Relaxed structures: AuSr on amorphous ZrO2

The learned potential PET-MAD made the oxide and the electrode by melting and quenching. DFT then relaxed the atoms toward forces of 0.1 eV/Å.

A periodic stack of oxide and electrode (Au17O84Sr16Zr42), relaxed in r2SCAN:
159
Lattice="10.5 0 0 0 10.5 0 0 0 24.5943" pbc="T T T"
O 8.496 0.979 0.082
O 6.764 5.441 0.235
O 5.77 0.29 0.278
Zr 3.442 2.526 0.324
Zr 1.034 6.299 0.296
Zr 9.27 9.446 0.793
Zr 10.066 2.516 0.888
O 7.916 7.785 0.888
O 3.268 0.435 1.045
O 0.477 4.369 1.087
O 0.139 0.463 1.324
O 0.133 7.911 1.345
O 5.245 2.818 1.535
O 5.059 8.249 1.462
Zr 6.821 1.219 1.621
O 7.981 2.994 1.713
O 4.771 5.604 1.904
Zr 6.66 4.545 2.088
O 2.611 2.889 2.165
O 7.772 9.974 2.178
O 2.023 6.143 2.257
Zr 1.791 0.088 2.424
O 2.498 8.731 2.422
Zr 6.951 8.078 2.589
Zr 3.79 7.192 2.837
O 10.405 2.662 3
Zr 1.324 4.302 3.116
O 7.523 6.08 3.072
Zr 0.806 7.647 3.424
O 5.765 1.077 3.465
Zr 4.274 2.671 3.49
O 10.346 5.785 3.581
O 0.377 9.633 3.753
O 2.717 1.016 3.928
O 5.953 3.909 4.039
O 5.348 7.839 4.045
O 8.474 8.234 4.012
O 3.183 4.325 4.218
O 2.499 7.324 4.622
O 8.251 1.068 4.664
Zr 8.78 6.307 4.792
Zr 9.724 2.585 4.882
O 0.92 3.69 5.16
Zr 9.281 9.845 5.191
O 8.549 4.275 5.324
Zr 6.278 0.919 5.465
O 4.345 2.168 5.497
O 10.429 7.549 5.538
O 0.063 0.978 5.803
Zr 2.848 0.661 5.882
O 6.936 6.482 5.91
Zr 5.565 8.177 6.029
Zr 6.484 4.378 6.063
O 7.212 9.554 6.072
O 4.678 10.136 6.083
Zr 2.81 3.894 6.203
Zr 1.816 7.52 6.619
O 6.756 2.416 6.699
O 4.659 4.528 6.862
O 2.047 9.587 6.861
O 3.978 7.628 7.131
O 2.297 2.129 7.16
O 2.021 5.481 7.204
Sr 0.429 0.628 8.229
Sr 8.133 8.435 8.58
Sr 4.24 5.862 8.849
Au 7.491 5.243 8.854
Sr 3.569 9.383 8.935
Sr 0.449 4.788 9.036
Sr 6.244 2.422 9.12
Au 0.713 7.812 9.304
Au 8.732 0.856 10.428
Au 6.158 10.204 10.463
Au 8.546 3.602 10.896
Au 3.068 3.843 11.018
Au 9.203 6.425 10.956
Au 0.967 9.981 11.172
Au 4.856 7.873 11.27
Sr 6.187 5.251 12.35
Sr 1.844 6.976 12.543
Sr 3.667 0.329 12.551
Sr 0.21 2.324 12.602
Sr 8.273 9.008 12.629
Au 9.28 6.036 13.738
Au 2.931 3.328 13.754
Au 4.862 8.006 14.022
Au 0.931 9.836 14.062
Au 9.119 0.642 14.917
Au 0.799 4.763 15.289
Au 6.87 6.554 15.275
Sr 6.006 0.719 15.537
Sr 8.323 3.757 15.731
Au 3.32 9.643 15.738
Sr 3.972 5.422 15.833
Sr 9.397 8.098 16.273
Sr 1.487 1.701 16.431
O 6.168 2.974 16.559
O 2.521 6.178 17.582
O 5.821 0.313 17.842
O 8.969 5.062 17.857
O 4.956 5.081 18.079
O 7.72 8.011 18.095
O 3.679 2.14 18.191
Zr 0.76 5.471 18.24
Zr 7.073 6.253 18.188
O 0.303 7.474 18.182
O 8.338 1.832 18.436
Zr 5.534 3.087 18.355
O 1.719 0.318 18.527
O 0.651 3.171 18.588
Zr 3.886 10.358 18.606
O 3.029 8.527 19.127
Zr 7.375 0.233 19.158
Zr 9.094 3.524 19.242
Zr 3.72 6.431 19.179
Zr 0.92 9.078 19.156
O 7.05 4.327 19.453
O 9.43 9.773 19.49
O 5.67 6.992 19.648
Zr 2.351 2.688 19.691
O 2.419 4.879 19.787
O 6.176 1.842 19.979
O 5.444 9.819 20.132
O 10.198 5.077 20.252
O 3.16 0.876 20.625
O 4.369 3.389 20.718
O 0.659 8.483 21.13
O 8.685 3.076 21.206
O 7.724 0.212 21.339
O 3.563 6.867 21.312
Zr 6.48 3.964 21.433
Zr 5.611 8.123 21.367
Zr 9.225 9.292 21.489
Zr 5.054 1.017 21.571
O 1.672 2.973 21.62
O 7.621 7.948 21.591
Zr 3.148 4.716 21.924
O 10.242 0.557 22.227
Zr 9.913 4.733 22.238
O 7.874 5.303 22.209
O 5.155 5.076 22.499
Zr 2.07 7.818 22.509
Zr 1.74 1.092 22.618
O 6.475 2.31 22.631
O 4.927 9.725 22.565
Zr 8.453 1.637 22.713
O 1.396 5.622 22.685
O 3.754 1.635 23.113
O 2.351 9.688 23.277
O 5.734 7.498 23.4
O 9.081 8.833 23.506
O 9.574 3.169 23.58
Zr 7.836 6.938 23.586
O 9.7 6.144 23.778
O 3.374 4.397 24.125
O 1.449 2.071 24.323
Zr 4.782 5.968 24.405
O 3.028 7.228 24.378
Zr 4.287 9.526 24.55

A periodic stack of oxide and electrode (Au17O84Sr16Zr42), relaxed in r2SCAN:
159
Lattice="10.5 0 0 0 10.5 0 0 0 24.6536" pbc="T T T"
Zr 6.673 5.448 0.199
O 5.462 9.717 0.294
Zr 6.733 0.927 0.472
Zr 1.739 3.102 0.642
Zr 9.071 3.255 0.72
O 2.64 1.19 0.782
O 0.173 4.709 0.848
O 2.829 6.417 1.022
O 10.44 7.253 1.216
Zr 8.85 8.731 1.317
O 0.046 2.12 1.585
O 8.243 5.007 1.685
Zr 1.818 8.327 1.712
O 7.485 2.571 1.805
O 0.166 9.633 1.944
O 5.596 4.955 1.979
O 3.18 3.393 2.126
O 5.45 1.044 2.196
O 8.212 10.495 2.309
O 3.023 9.74 2.591
Zr 3.546 1.304 2.693
Zr 3.531 5.5 2.688
Zr 10.032 5.78 2.716
O 8.125 7.517 2.718
Zr 10.206 0.739 3.1
O 1.203 4.755 3.177
Zr 6.997 4.164 3.268
O 2.305 7.301 3.427
O 5.835 9.313 3.641
O 4.862 6.828 3.69
Zr 6.829 0.593 3.838
O 1.6 1.654 3.759
O 9.051 4.474 4.037
O 8.703 1.655 4.212
O 5.904 2.749 4.205
Zr 3.927 8.676 4.263
Zr 6.954 7.738 4.4
O 10.239 6.888 4.472
O 3.955 0.642 4.71
O 3.166 5.011 4.722
Zr 1.499 3.601 4.841
O 6.851 5.6 4.821
O 0.215 10.155 4.821
O 7.978 9.46 4.916
Zr 1.786 6.883 5.557
O 2.443 9.012 5.635
Zr 1.988 0.551 5.676
Zr 9.121 5.487 5.807
Zr 4.678 6.049 5.823
O 6.725 1.078 5.932
O 5.411 7.977 5.941
O 0.328 2.116 6
Zr 4.966 2.323 6.044
O 2.905 2.61 6.001
O 0.641 4.948 6.085
Zr 9.639 8.907 6.061
Zr 8.852 1.83 6.213
O 8.243 7.295 6.243
O 8.463 3.754 6.784
O 5.113 4.189 6.795
O 0.44 7.718 6.986
O 3.032 6.306 7.133
O 9.115 0.033 7.265
Sr 6.561 9.611 7.485
Sr 2.762 3.993 8.157
Au 2.636 0.316 8.361
Sr 6.881 4.147 8.637
Au 5.133 1.54 8.826
Sr 1.862 7.62 8.964
Sr 10.06 0.687 9.529
Au 0.518 4.227 10.364
Au 8.388 8.637 10.424
Au 4.615 4.891 10.582
Au 6.837 0.432 10.694
Sr 3.208 1 11.394
Sr 5.431 7.925 11.511
Au 2.212 8.51 12.028
Sr 9.386 6.226 12.105
Au 0.233 2.266 12.32
Sr 6.546 3.06 12.505
Sr 2.441 4.907 12.753
Sr 9.112 10.197 13.306
Au 5.916 0.112 13.363
Au 1.594 0.366 13.96
Au 4.908 6.264 14.07
Au 4.001 2.02 14.307
Au 0.692 7.858 14.285
Au 7.422 5.268 14.431
Au 9.004 2.965 14.604
Sr 3.866 9.055 15.151
Au 2.506 6.086 15.613
Sr 1.346 2.564 16.23
Sr 9.534 6.133 16.423
Au 1.019 9.776 16.447
Sr 5.07 4.053 16.453
Sr 7.918 0.983 17.282
O 4.562 8.792 17.463
O 0.389 4.332 17.668
O 8.218 8.462 17.661
O 3.1 3.664 18.022
O 5.619 2.385 18.273
Zr 2.07 5.433 18.323
O 1.193 7.396 18.461
Zr 6.292 8.468 18.467
Zr 10.053 8.783 18.538
O 8.335 2.972 18.572
Zr 2.966 8.622 18.805
O 9.167 5.981 18.992
O 3.637 6.525 19
O 9.424 0.088 19.102
Zr 3.762 2.261 19.328
Zr 9.799 4.108 19.331
O 6.494 6.647 19.347
O 6.682 10.167 19.445
O 3.5 0.186 19.591
Zr 6.732 2.946 19.897
O 4.753 8.455 20.066
O 1.264 9.241 20.169
O 1.295 5.273 20.28
O 5.234 4.268 20.444
O 9.198 8.261 20.554
Zr 4.766 6.347 20.739
Zr 8.104 6.438 20.713
Zr 1.514 0.674 20.903
O 8.074 4.313 20.876
Zr 8.556 10.347 20.924
O 5.215 1.791 20.973
O 0.046 3.059 20.966
O 2.765 2.785 21.066
Zr 4.981 10.167 21.135
O 7.853 1.77 21.167
Zr 0.781 7.44 21.443
O 2.799 7.424 21.609
O 10.204 0.518 21.816
O 9.784 5.945 21.894
O 6.497 6.896 21.932
Zr 1.552 4.12 22.044
O 6.867 9.746 22.007
O 3.058 0.344 22.234
O 3.912 5.29 22.346
Zr 8.996 2.977 22.362
Zr 4.609 3.223 22.548
O 4.574 8.866 22.774
O 0.098 8.027 23.151
O 1.476 5.84 23.256
O 0.276 3.119 23.525
O 6 4.074 23.632
Zr 3.332 6.968 23.615
Zr 6.486 8.463 23.575
O 2.867 3.351 23.664
O 5.175 1.501 23.811
O 8.553 4.595 23.79
O 8.24 1.95 24.011
Zr 10.017 6.187 23.983
Zr 3.726 10.438 24.123
O 5.281 6.844 24.389
O 8.015 7.152 24.491
O 2.589 8.743 24.546
O 7.891 9.754 24.505

A periodic stack of oxide and electrode (Au17O84Sr16Zr42), relaxed in r2SCAN:
159
Lattice="10.5 0 0 0 10.5 0 0 0 24.469" pbc="T T T"
O 2.627 2.158 0.117
Zr 3.637 4.058 0.214
Zr 7.134 9.522 0.152
Zr 7.33 2.268 0.294
O 9.216 3.3 0.347
O 1.316 8.067 0.376
O 0.476 1.026 0.869
O 9.104 8.736 0.868
O 8.304 0.604 0.982
O 7.392 6.076 1.171
O 5.645 0.319 1.29
O 2.886 10.364 1.339
O 10.175 5.935 1.43
O 3.265 5.617 1.507
Zr 5.299 6.662 1.612
O 1.086 3.502 1.818
O 4.098 8.235 1.853
O 6.695 8.424 2.021
O 7.052 3.104 2.11
Zr 2.154 1.664 2.225
O 3.729 3.254 2.307
Zr 9.493 3.957 2.29
Zr 8.68 7.268 2.321
Zr 1.879 8.688 2.255
Zr 9.745 0.018 2.378
Zr 5.029 9.679 3.032
Zr 2.156 4.855 3.086
Zr 5.468 2.427 3.2
O 10.364 8.461 3.166
O 1.258 0.061 3.261
O 9.729 2.153 3.298
O 8.431 5.318 3.367
O 1.952 6.874 3.405
O 3.888 0.901 3.486
O 5.46 6.158 3.522
O 6.416 0.757 3.795
O 0.213 4.546 4.087
O 3.286 8.972 4.194
O 8.834 10.195 4.223
O 2.048 2.451 4.291
O 8.292 7.474 4.61
O 2.943 5.076 4.944
O 5.93 8.977 4.885
O 5.445 3.269 4.956
Zr 2.369 0.213 5.111
Zr 0.121 2.605 5.165
Zr 9.186 5.605 5.188
Zr 6.101 6.941 5.154
Zr 2.539 7.258 5.288
Zr 10.017 8.859 5.359
Zr 7.274 10.414 5.419
O 0.404 0.706 5.742
O 0.177 6.831 5.804
Zr 3.306 3.319 6.001
O 1.556 8.945 5.989
O 8.99 3.641 6.079
O 7.182 5.542 6.17
O 4.367 7.008 6.231
O 3.472 1.28 6.417
O 1.398 3.458 6.632
Zr 6.822 3.511 6.647
O 7 1.448 6.744
O 8.645 9.462 6.707
O 4.763 3.753 7.376
Sr 8.832 0.724 8.546
Sr 0.174 4.263 8.499
Sr 4.62 1.506 8.627
Sr 4.441 5.939 8.602
Au 7.471 3.667 9.354
Au 1.439 1.598 9.568
Au 4.796 8.851 10.194
Sr 1.59 9.116 10.316
Au 2.955 3.803 10.535
Au 1.206 6.063 10.762
Au 7.246 9.978 10.933
Au 5.581 4.631 11.155
Sr 8.116 6.878 11.239
Au 8.125 2.084 11.543
Sr 0.706 2.677 12.322
Sr 4.806 0.858 12.457
Sr 3.921 7.036 12.655
Au 0.283 7.751 12.869
Au 2.016 10.13 13.333
Au 3.802 3.686 13.378
Au 1.473 5.348 13.618
Au 6.473 8.759 13.561
Sr 9.172 10.357 13.617
Sr 6.945 4.003 13.803
Au 8.464 6.909 14.45
Au 4.271 9.536 15.141
Au 3.671 5.575 15.459
Sr 1.343 8.204 15.833
Sr 2.675 1.923 16.045
Sr 10.143 4.692 15.995
Sr 6.022 7.196 16.555
Au 9.97 1.58 16.707
Sr 6.836 1.039 16.77
O 1.119 6.216 17.335
O 2.129 9.752 17.686
O 4.5 1.216 17.781
O 3.349 3.949 17.825
O 6.53 3.316 17.911
O 6.362 9.35 17.998
O 9.931 8.389 18.127
Zr 4.106 9.656 18.145
Zr 2.933 5.928 18.297
O 9.364 4.836 18.447
O 4.256 7.555 18.46
Zr 0.389 10.25 18.619
Zr 4.643 2.913 18.866
O 6.71 6.245 18.856
Zr 0.007 6.556 19.035
Zr 8.005 8.801 19.028
Zr 10.469 3.094 19.205
Zr 7.476 4.346 19.257
O 1.16 1.536 19.494
O 1.734 7.274 19.719
O 1.159 4.685 19.782
O 8.959 10.276 20.011
O 3.84 5.438 20.137
O 3.844 10.259 20.096
O 8.984 7.235 20.207
O 8.774 2.783 20.264
O 5.942 3.768 20.42
Zr 5.409 6.72 20.426
O 3.529 2.619 20.499
O 1.187 9.776 20.488
O 6.371 1.095 20.792
O 6.778 8.636 20.772
Zr 2.29 0.971 21.181
O 4.169 8.046 21.43
Zr 2.415 4.46 21.53
Zr 2.053 8.24 21.549
Zr 8.395 0.971 21.568
Zr 5.293 9.89 21.566
O 6.835 6.083 21.688
O 1.443 2.686 22.037
Zr 5.482 2.644 22.11
Zr 8.521 7.739 22.129
O 1.934 6.321 22.273
O 4.147 1.036 22.354
O 4.049 4.071 22.626
O 0.127 8.056 22.581
O 9.944 1.3 22.852
O 8.617 9.651 22.87
O 2.06 10.068 22.864
O 7.127 3.558 23.067
O 6.901 0.943 23.179
O 9.196 6.012 23.166
O 7.105 7.692 23.632
O 5.199 9.478 23.562
Zr 7.173 5.537 23.68
O 1.575 4.511 23.853
Zr 0.581 2.607 24.014
Zr 0.542 6.372 23.995
Zr 0.125 9.764 23.994
Zr 4.115 0.54 24.378
O 5.154 2.491 24.402
O 5.266 5.389 24.463

A periodic stack of oxide and electrode (Au17O84Sr16Zr42), relaxed in r2SCAN:
159
Lattice="10.5 0 0 0 10.5 0 0 0 24.5777" pbc="T T T"
O 7.836 0.057 0.074
O 8.31 2.926 0.061
O 5.665 3.932 0.12
Zr 7.376 5.281 0.131
Zr 3.658 9.22 0.279
Zr 6.354 1.56 0.356
Zr 4.146 5.425 0.458
O 10.206 1.142 1.083
O 0.147 3.827 1.119
O 8.077 7.178 1.091
O 3.404 7.226 1.153
O 10.07 9.009 1.218
O 0.276 6.542 1.479
O 2.342 9.916 1.609
O 4.671 1.441 1.668
O 2.928 4.225 1.713
O 5.282 8.909 1.721
Zr 9.018 2.661 2.048
O 7.829 4.504 2.046
O 5.384 5.85 2.134
O 7.219 1.725 2.3
Zr 0.628 10.44 2.426
Zr 1.035 4.983 2.539
Zr 9.248 7.692 2.705
Zr 3.509 2.41 2.879
Zr 6.164 0.028 2.982
Zr 4.437 7.412 2.964
O 7.932 9.317 3.267
O 1.789 1.46 3.455
O 9.712 1.255 3.58
O 10.006 3.848 3.607
Zr 6.612 4.91 3.57
O 2.68 6.596 3.737
O 4.929 3.598 3.872
O 0.008 6.334 3.946
O 0.028 9.051 3.979
O 7.878 6.548 4.07
O 4.584 1.017 4.302
O 2.108 3.903 4.328
O 5.301 8.853 4.314
O 5.259 6.211 4.73
Zr 0.419 2.456 4.84
O 7.13 0.845 4.918
Zr 8.873 10.362 4.997
O 7.325 3.792 5.074
Zr 1.411 7.51 5.162
Zr 3.586 4.985 5.258
Zr 5.79 2.359 5.457
Zr 9.305 5.399 5.473
O 2.517 9.15 5.616
Zr 6.728 7.58 5.73
Zr 4.328 9.884 5.814
O 10.097 1.067 6.119
O 10.246 3.834 6.27
O 8.12 8.954 6.271
O 2.663 6.309 6.379
O 10.469 6.846 6.387
O 4.462 3.671 6.478
O 7.811 6.217 6.685
O 5.12 0.951 6.9
O 5.331 8.481 6.929
Sr 9.231 7.585 8.232
Sr 9.808 2.497 8.355
Sr 3.916 2.404 8.506
Sr 3.262 6.999 8.679
Sr 6.331 10.059 8.816
Au 3.223 10.023 9.744
Au 6.674 2.458 10.104
Au 9.429 10.156 10.121
Au 2.465 4.22 10.346
Au 0.383 6.086 10.325
Au 1.317 1.474 10.56
Au 8.578 4.469 10.674
Au 5.12 8.157 11
Sr 5.295 4.997 11.701
Sr 8.213 7.5 11.824
Sr 1.364 8.629 11.885
Sr 4.268 1.018 12.3
Sr 8.425 1.491 12.501
Sr 0.818 4.298 12.932
Au 6.379 9.302 13.451
Au 8.089 4.732 13.557
Au 3.981 7.724 13.601
Au 6.02 2.972 14.202
Au 3.693 4.723 14.437
Au 9.848 6.762 14.379
Au 0.591 1.645 14.513
Au 2.355 9.901 14.502
Au 7.015 0.446 15.492
Sr 6.132 6.595 15.582
Sr 9.769 9.655 15.612
Sr 2.09 7.072 16.137
Sr 3.938 1.723 16.235
Sr 8.622 3.174 16.325
O 6.907 5.319 17.489
O 10.499 9.916 17.91
O 0.255 6.585 18.016
O 5.166 7.394 17.971
O 4.992 0.174 18.082
O 4.417 3.325 18.084
O 2.342 1.329 18.224
O 7.176 2.288 18.187
O 10.42 3.072 18.174
O 2.538 8.475 18.206
Zr 6.943 0.258 18.332
Zr 6.186 3.931 18.768
Zr 0.299 1.144 19.025
Zr 6.815 6.912 18.998
O 7.578 8.827 19.006
Zr 0.089 4.887 19.051
Zr 0.534 8.351 19.119
Zr 3.322 10.146 19.11
Zr 2.992 2.93 19.437
O 2.212 4.864 19.406
O 8.49 5.053 19.52
Zr 3.814 6.993 19.47
O 8.874 0.906 19.587
O 5.39 5.515 19.982
O 1.405 10.004 20.215
O 1.866 7.25 20.449
O 1.236 2.297 20.498
O 6.543 0.187 20.564
O 3.758 1.211 20.639
O 9.753 8.198 20.636
O 6.366 3.15 20.692
O 3.985 9.034 20.678
O 0.111 5.249 21.05
O 7.371 6.999 21.087
Zr 7.867 1.796 21.166
Zr 8.027 9.056 21.172
O 3.482 3.641 21.282
Zr 8.584 5.333 21.506
Zr 2.164 5.359 21.686
O 8.981 3.311 21.957
Zr 5.355 6.845 22.022
Zr 2.182 8.572 22.027
Zr 4.984 0.108 22.095
O 8.801 0.227 22.145
Zr 2.283 1.898 22.311
Zr 5.246 3.535 22.434
O 6.282 8.864 22.455
O 6.81 5.004 22.62
O 6.43 1.687 22.736
O 2.918 10.416 22.876
O 1.563 3.816 23.036
O 4.058 5.314 22.998
O 1.415 6.718 23.062
O 0.43 1.52 23.215
O 3.812 8.069 23.172
O 4.066 2.12 23.289
O 8.698 8.395 23.392
O 0.733 9.087 23.448
O 9.266 5.507 23.635
Zr 10.2 3.38 23.708
Zr 9.75 10.434 23.956
Zr 10.323 7.346 24.214
O 5.271 10.291 24.186
O 5.941 6.731 24.278
Zr 6.871 8.754 24.559

A periodic stack of oxide and electrode (Au17O84Sr16Zr42), relaxed in r2SCAN:
159
Lattice="10.5 0 0 0 10.5 0 0 0 24.2847" pbc="T T T"
Zr 1.718 2.724 0
O 10.477 9.213 0.034
Zr 7.291 3.155 0.122
Zr 9.357 5.998 0.402
O 3.06 4.21 0.657
O 0.271 4.214 0.815
O 5.426 9.961 0.753
O 0.467 1.338 0.908
O 3.29 1.513 0.916
O 5.752 1.998 0.991
O 3.3 6.821 0.989
O 2.683 9.415 1.046
O 0.603 6.726 1.074
O 5.896 7.417 1.116
O 8.085 9.651 1.311
O 8.33 1.81 1.386
O 5.499 4.609 1.433
O 8.196 4.612 1.427
O 8.505 7.041 2.05
Zr 1.833 5.264 2.066
Zr 4.282 8.489 2.084
Zr 6.789 0.546 2.225
Zr 4.211 2.939 2.161
Zr 1.958 0.427 2.331
Zr 10.001 2.91 2.298
Zr 6.693 6.036 2.358
Zr 9.078 8.783 3.013
O 0.43 9.54 3.031
O 5.696 9.71 3.395
O 8.495 0.388 3.55
O 3.262 1.605 3.514
O 3.337 4.323 3.486
O 0.469 4.456 3.539
O 2.234 6.736 3.474
O 0.608 1.649 3.575
O 5.869 2.045 3.594
O 5.02 7.037 3.597
O 2.972 9.473 3.577
O 8.766 3.224 4.006
O 7.359 6.092 4.283
O 10.188 7.268 4.411
Zr 1.479 8.31 4.538
Zr 9.206 5.256 4.59
Zr 1.979 2.878 4.781
O 8.05 8.75 4.751
Zr 4.646 0.69 4.947
Zr 9.853 0.826 5.045
Zr 3.494 5.862 4.98
Zr 6.2 8.171 4.992
Zr 7.137 2.567 5.332
O 0.4 9.778 5.838
O 2.781 7.506 5.924
O 3.213 1.696 6.032
O 2.351 4.488 6.022
O 5.109 5.316 6.022
O 5.003 9.503 5.98
O 0.525 2.276 6.067
O 8.338 1.252 6.261
O 9.186 5.581 6.575
Zr 7.033 5.327 6.833
O 6.724 7.445 6.774
Sr 9.184 8.143 6.942
O 6.728 3.332 7.202
Sr 1.633 0.573 7.626
Sr 4.298 3.436 7.594
Sr 0.582 4.561 7.889
Sr 4.473 8.138 8.002
Sr 7.549 1.36 8.57
Au 1.035 7.708 9.321
Au 6.126 5.849 9.579
Au 7.196 8.558 9.573
Au 4.556 0.907 9.739
Au 10.409 2.033 9.763
Au 9.696 9.768 9.992
Au 2.546 2.981 10.172
Sr 9.019 6.641 11.25
Sr 2.073 10.31 11.347
Sr 2.73 6.019 11.353
Sr 5.412 3.499 11.732
Sr 6.498 9.926 12.159
Sr 9.589 2.356 12.678
Au 9.73 9.682 12.939
Au 2.253 3.085 13.181
Au 1.207 7.787 13.519
Au 7.842 4.852 13.637
Au 0.29 5.121 13.553
Au 4.179 1.119 13.651
Au 3.863 8.778 13.714
Au 6.008 6.98 13.755
Au 6.831 2.137 14.086
Sr 1.517 0.18 15.038
Sr 9.012 7.327 15.276
Sr 3.252 5.988 15.42
Au 8.853 0.515 15.493
Sr 5.899 10.145 15.941
O 2.207 0.495 17.353
O 9.874 6.655 17.45
O 2.634 7.392 17.458
O 6.358 1.272 17.62
O 4.444 5.072 17.788
O 10.111 2.704 17.936
O 8.05 4.204 17.866
O 1.572 4.413 17.883
O 6.537 6.996 18.025
Zr 8.098 2.138 18.15
Zr 1.555 2.206 18.232
O 4.801 9.68 18.151
Zr 2.783 9.185 18.348
Zr 10.011 4.847 18.431
Zr 6.289 5.08 18.548
Zr 2.851 5.805 18.788
O 8.113 9.039 19.004
O 0.806 9.338 18.998
O 3.371 2.401 19.102
Zr 9.789 7.911 19.068
Zr 5.097 1.163 19.21
Zr 6.099 8.391 19.341
O 6.229 2.99 19.424
O 1.02 6.574 19.748
O 4.07 7.529 19.823
O 8.855 6.238 19.906
O 8.645 1.395 20.016
O 1.149 1.669 20.235
O 6.264 10.365 20.23
O 10.469 4.138 20.255
O 3.02 9.902 20.27
O 2.723 4.734 20.528
O 6.128 5.46 20.509
O 9.839 8.817 21.002
Zr 0.986 10.134 20.962
Zr 8.178 10.051 21.001
O 4.661 1.837 21.2
Zr 2.842 2.772 21.166
O 6.976 8.055 21.262
O 8.053 3.879 21.353
Zr 9.67 2.669 21.484
Zr 5.997 3.504 21.483
Zr 1.021 5.529 21.517
Zr 7.841 6.095 21.7
Zr 3.646 8.265 21.713
O 10.011 0.613 22.122
O 1.142 3.525 22.406
O 1.925 9.136 22.433
O 4.191 4.017 22.536
O 9.813 5.748 22.641
O 4.818 9.689 22.591
O 2.334 6.674 22.655
O 2.715 1.5 22.828
O 6.384 2.052 22.912
O 4.987 7.158 22.889
O 7.71 10.068 22.998
O 6.574 4.808 23.215
O 9.026 2.541 23.438
Zr 4.666 0.979 23.524
O 7.927 7.103 23.581
Zr 6.427 8.548 23.668
Zr 4.533 5.477 23.962
Zr 9.309 0.294 24.192
Zr 1.659 8.093 24.242

A periodic stack of oxide and electrode (Au17O84Sr16Zr42), relaxed in r2SCAN:
159
Lattice="10.5 0 0 0 10.5 0 0 0 24.9805" pbc="T T T"
Zr 4.397 0.21 0.26
Zr 8.216 2.214 0.467
Zr 3.889 3.614 0.453
O 0.478 5.565 0.469
O 6.313 6.804 0.731
O 7.643 0.197 0.751
O 2.016 2.892 1.105
Zr 10.039 7.11 1.135
O 7.423 4.058 1.212
O 5.341 9.118 1.159
O 2.509 10.423 1.263
O 9.931 3.145 1.42
O 2.972 7.575 1.48
O 4.918 1.751 1.57
O 0.002 0.523 1.754
O 8.359 8.405 1.793
O 4.226 5.044 1.869
Zr 4.819 7.26 2.073
Zr 8.686 10.248 2.437
O 7.964 1.911 2.646
Zr 0.92 2.233 2.702
O 9.163 5.963 2.74
Zr 2.246 8.933 2.676
O 0.402 8.05 2.777
Zr 8.57 4.038 3.061
Zr 5.943 1.469 3.332
O 4.174 8.72 3.521
O 2.584 3.14 3.692
O 6.956 10.165 3.68
O 5.745 3.389 3.853
Zr 3.891 4.694 3.867
O 5.434 6.317 3.916
O 10.307 3.346 4.044
O 2.563 6.084 4.222
O 1.368 0.882 4.259
Zr 9.386 7.475 4.251
O 9.393 9.69 4.398
O 4.375 0.816 4.534
O 2.031 8.889 4.814
O 7.951 4.327 4.931
Zr 2.845 1.991 5.387
O 10.216 6.061 5.443
O 6.937 1.576 5.485
Zr 3.932 9.478 5.455
O 7.842 7.805 5.581
Zr 7.631 10.168 5.645
Zr 5.886 7.088 5.685
O 4.173 3.681 5.795
Zr 1.611 6.961 5.797
Zr 0.466 10.025 5.781
Zr 6.372 3.509 5.877
Zr 0.156 4.058 6.076
O 3.946 7.46 6.302
O 5.843 9.258 6.368
O 2.818 0.235 6.576
O 1.317 2.451 6.654
O 9.24 0.195 6.761
O 6.209 5.508 6.778
O 1.661 5.219 6.867
O 9.316 3.973 7.444
Sr 8.721 6.318 7.689
Sr 3.861 5.149 7.903
Au 1.123 8.591 8.192
Sr 8.96 1.871 8.59
Au 5.773 2.309 8.62
Sr 2.248 1.228 8.757
Sr 5.401 9.169 9.064
Au 7.374 7.062 10.363
Au 3.415 3.6 10.516
Au 2.488 8.775 10.567
Au 4.387 6.472 10.741
Au 7.052 0.685 10.811
Au 0.636 2.338 11.198
Sr 6.519 3.994 11.292
Sr 9.78 9.371 11.352
Sr 1.299 5.606 11.724
Sr 3.422 1.058 12.402
Au 8.69 6.204 12.738
Sr 5.928 7.905 13.027
Au 4.128 4.567 13.155
Au 2.776 8.591 13.38
Au 6.49 1.065 13.484
Sr 9.236 2.768 13.89
Au 0.255 7.691 13.925
Au 1.85 3.234 14.104
Au 6.653 4.956 14.403
Au 4.603 10.052 14.949
Sr 2.69 6.164 15.444
Sr 5.094 2.601 16.038
Sr 9.024 6.337 16.063
Au 0.5 3.564 16.398
Sr 2.076 0.216 16.769
Sr 5.683 8.444 17.499
O 2.254 6.629 17.761
O 3.592 1.665 18.132
O 8.039 8.617 18.134
O 5.574 3.537 18.24
O 9.911 6.492 18.35
O 3.42 9.294 18.448
O 0.188 0.392 18.589
Zr 0.96 5.218 18.6
O 8.224 1.942 18.699
O 6.082 10.449 18.801
Zr 10.291 2.426 18.901
Zr 8.046 10.416 19.15
O 1.625 3.274 19.223
Zr 3.777 3.349 19.342
Zr 7.144 3.659 19.443
O 4.919 6.786 19.389
Zr 3.094 7.467 19.37
Zr 4.277 0.401 19.615
Zr 8.661 7.328 19.669
O 9.624 4.101 19.907
O 7.475 5.641 19.897
O 2.052 5.735 20.244
O 9.432 9.125 20.382
Zr 0.652 10.211 20.45
O 1.748 8.467 20.611
O 5.495 4.165 20.749
O 6.92 8.084 20.665
O 2.465 0.601 20.782
O 7.473 0.284 21.049
O 10.091 1.417 21.011
O 4.335 9.133 21.145
Zr 5.862 6.455 21.277
O 7.75 2.942 21.413
O 5.025 1.207 21.648
O 3.268 3.478 21.645
O 9.431 6.666 21.582
Zr 9.072 4.644 21.868
O 3.822 6.712 22.024
Zr 6.127 9.55 21.999
Zr 2.288 5.303 22.266
Zr 8.682 1.127 22.45
Zr 2.98 1.664 22.434
Zr 2.7 8.524 22.402
Zr 5.816 3.029 22.496
O 0.482 4.366 22.547
O 7.127 5.243 22.53
O 0.611 9.786 22.622
O 1.368 7.117 22.953
Zr 9.863 8.132 22.978
O 6.162 7.746 23.093
O 8.318 9.527 23.17
O 1.5 1.884 23.717
O 7.193 2.014 23.661
O 2.953 10.117 23.72
O 5.787 10.132 23.898
O 4.295 2.025 24.023
O 8.937 4.052 24.003
O 2.62 4.492 24.147
O 5.451 4.292 24.168
O 9.689 1.323 24.254
O 8.657 7.057 24.432
Zr 0.575 3.78 24.639
Zr 7.204 5.341 24.603
Zr 0.931 0.142 24.734
O 0.175 8.726 24.918
Zr 7.025 8.705 24.898
